Relaxed structures: Pnma NdScO3(001) on P42/mnm SnO2(100)

1 cell of NdScO3(001) on 3 of SnO2(100), with [100] along [01-1]; the film is strained by +1.5% and −3.0% in the plane and +0.8% along its normal. The learned potential PET-MAD placed the film on the substrate, for up to three pairs of terminations. DFT then relaxed up to 6 Å on each side of the interface, with the rest of the substrate held and the rest of the film rigid, and the same atoms of each slab alone.

The interface (14 Nd, 90 O, 14 Sc and 24 Sn atoms), relaxed in r2SCAN+rVV10:
142
Lattice="3.2048 4.7519 0 -6.4097 4.7519 0 0 0 51.84" pbc="T T F"
O -0.001 1.725 6.689
O -3.206 6.477 6.689
O -0.001 6.477 6.689
Sn -1.603 2.321 7.723
Sn -4.808 7.073 7.723
Sn -1.603 7.073 7.723
O -3.205 3.425 8.582
O 0 3.425 8.582
O -3.205 8.177 8.582
O -4.809 5.725 9.24
O -1.604 5.725 9.24
O 1.601 5.725 9.24
Sn -0.001 0.005 10.125
Sn -3.206 4.757 10.125
Sn -0.001 4.757 10.125
O -4.809 3.822 11.032
O -1.604 3.822 11.032
O 1.601 3.822 11.032
O 0 1.451 11.584
O -3.205 6.203 11.584
O 0 6.203 11.584
Sn -1.602 2.376 12.497
Sn 1.602 2.376 12.497
Sn -1.602 7.128 12.497
O -3.205 3.299 13.42
O 0 3.3 13.42
O -3.205 8.052 13.42
O -4.807 5.676 13.949
O -1.602 5.676 13.949
O 1.602 5.676 13.949
Sn 0 0 14.873
Sn -3.205 4.752 14.873
Sn 0 4.752 14.873
O -4.807 3.828 15.796
O -1.602 3.828 15.796
O 1.602 3.828 15.796
O 0 1.452 16.325
O -3.205 6.204 16.325
O 0 6.204 16.325
Sn -1.602 2.376 17.249
Sn 1.602 2.376 17.249
Sn -1.602 7.128 17.249
O -3.205 3.299 18.172
O 0 3.3 18.172
O -3.205 8.052 18.172
O -4.807 5.676 18.701
O -1.602 5.676 18.701
O 1.602 5.676 18.701
Sn 0 0 19.625
Sn -3.205 4.752 19.625
Sn 0 4.752 19.625
O -1.594 3.826 20.547
O 1.597 3.831 20.533
O -4.807 3.841 20.551
O -3.179 6.225 21.05
O -0.017 1.446 21.094
O 0 6.201 21.08
Sn -1.614 2.386 22.013
Sn -4.799 7.131 21.953
Sn -1.589 7.134 22.013
O -3.193 3.333 22.892
O -3.223 8.075 22.876
O 0.018 3.27 22.962
O -4.741 5.714 23.387
O -1.593 5.68 23.477
O 1.549 5.675 23.476
Sn 0.03 0.044 24.269
Sn -0.014 4.697 24.421
Sn -3.201 4.79 24.385
O -4.812 3.782 25.102
O -1.671 3.711 25.316
O 1.716 4.01 25.542
O 0.225 1.427 25.698
O -0.308 5.958 26.049
O -3.161 5.942 26.246
Sc -4.871 7.026 26.872
Nd -1.539 1.456 27.078
Sc -1.57 4.709 27.13
Nd -1.741 7.941 27.233
O -0.114 3.347 27.722
O -2.868 3.476 28.19
O -5.301 5.383 28.257
O -3.772 7.784 28.61
O -1.346 5.947 28.754
O 1.476 5.683 29.367
Nd -3.417 5.68 29.805
Sc -3.193 9.436 29.844
Sc 0.015 7.073 29.935
Nd 0.196 3.713 29.958
O -4.673 3.68 30.473
O 0.618 1.608 30.986
O -1.867 3.494 30.988
O 2.257 3.926 31.573
O -0.292 5.909 31.599
O -3.076 6.033 32.105
Nd -1.428 1.327 32.631
Sc -1.606 4.677 32.682
Sc -4.811 7.051 32.684
Nd -1.783 8.024 32.736
O -0.133 3.322 33.26
O -2.917 3.438 33.769
O -5.47 5.421 33.794
O -1.317 5.819 34.402
O -3.87 7.799 34.381
O 1.469 5.699 34.912
Nd -3.388 5.648 35.437
Nd 0.176 3.702 35.542
Sc -0.003 7.052 35.49
Sc -3.208 9.426 35.49
O -4.678 3.656 36.067
O 0.653 1.55 36.602
O -1.898 3.54 36.572
O 2.257 3.926 37.186
O -0.292 5.909 37.212
O -3.076 6.033 37.719
Nd -1.428 1.327 38.244
Sc -1.606 4.677 38.295
Sc -4.811 7.051 38.297
Nd -1.783 8.024 38.35
O -0.133 3.322 38.873
O -2.917 3.438 39.382
O -5.47 5.421 39.407
O -1.337 5.873 39.99
O -3.824 7.762 39.998
O 1.471 5.706 40.582
Sc -0.022 7.035 41.132
Sc -3.236 9.433 41.135
Nd 0.126 3.695 41.174
Nd -3.336 5.707 41.172
O -4.691 3.694 41.691
O 0.683 1.59 42.218
O -1.978 3.568 42.212
O 2.22 3.861 42.804
O -0.47 5.827 42.779
O -3.133 6.035 43.838
Sc 1.372 2.173 43.977
Sc -1.702 4.44 43.97
Nd -1.759 8.146 43.994
Nd 1.457 5.727 44.197
O 0.131 3.746 44.595
O -2.865 3.047 44.849
O -5.922 5.349 44.869

The strained slab of Pnma NdScO3(001) alone (14 Nd, 42 O and 14 Sc atoms), relaxed in r2SCAN+rVV10:
70
Lattice="3.2048 4.7519 0 -6.4097 4.7519 0 0 0 32" pbc="T T F"
O -0.244 0.259 6.737
O -3.287 2.561 6.755
O -3.095 6.58 6.916
Nd -4.377 4.666 7.312
Nd -1.168 2.229 7.581
Sc 2.09 3.415 7.591
Sc -1.254 5.911 7.593
O 0.153 4.268 7.783
O -5.158 6.445 8.734
O -2.537 4.54 8.77
O -1.032 6.754 9.359
O -3.651 8.689 9.363
O -1.5 1.853 9.784
Nd -3.125 6.584 10.343
Sc 0.265 0.877 10.387
Sc -2.961 3.29 10.39
Nd 0.39 4.645 10.383
O -4.427 4.648 10.98
O 0.806 2.577 11.505
O -1.614 4.42 11.512
O 2.493 4.897 12.084
O -0.056 6.88 12.109
O -2.84 7.004 12.616
Nd -1.192 2.298 13.141
Sc 1.835 3.271 13.194
Nd -4.752 4.243 13.247
Sc -1.37 5.648 13.192
O 0.103 4.293 13.771
O -2.681 4.409 14.279
O -5.234 6.393 14.304
O -1.081 6.79 14.912
O -3.634 8.77 14.891
O -1.499 1.918 15.423
Nd -3.152 6.619 15.947
Sc 0.233 0.893 16
Sc -2.972 3.271 16.001
Nd 0.412 4.673 16.053
O -4.442 4.627 16.578
O 0.889 2.521 17.112
O -1.662 4.511 17.082
O 2.493 4.897 17.697
O -0.056 6.88 17.722
O -2.84 7.004 18.229
Nd -1.192 2.298 18.755
Sc 1.835 3.271 18.808
Sc -1.37 5.648 18.805
Nd -4.752 4.243 18.86
O 0.103 4.293 19.384
O -2.681 4.409 19.892
O -5.234 6.393 19.917
O -1.101 6.844 20.5
O -3.588 8.733 20.508
O -1.498 1.925 21.093
Sc 0.204 0.9 21.645
Sc -2.991 3.254 21.643
Nd 0.362 4.666 21.684
Nd -3.1 6.679 21.682
O -4.456 4.665 22.201
O 0.919 2.561 22.729
O -1.742 4.54 22.722
O 2.456 4.832 23.315
O -0.234 6.798 23.29
O -2.897 7.006 24.348
Sc 1.608 3.144 24.487
Nd -4.728 4.365 24.504
Sc -1.466 5.411 24.481
Nd -1.512 1.946 24.708
O 0.367 4.717 25.106
O 0.724 1.568 25.379
O -2.629 4.018 25.36
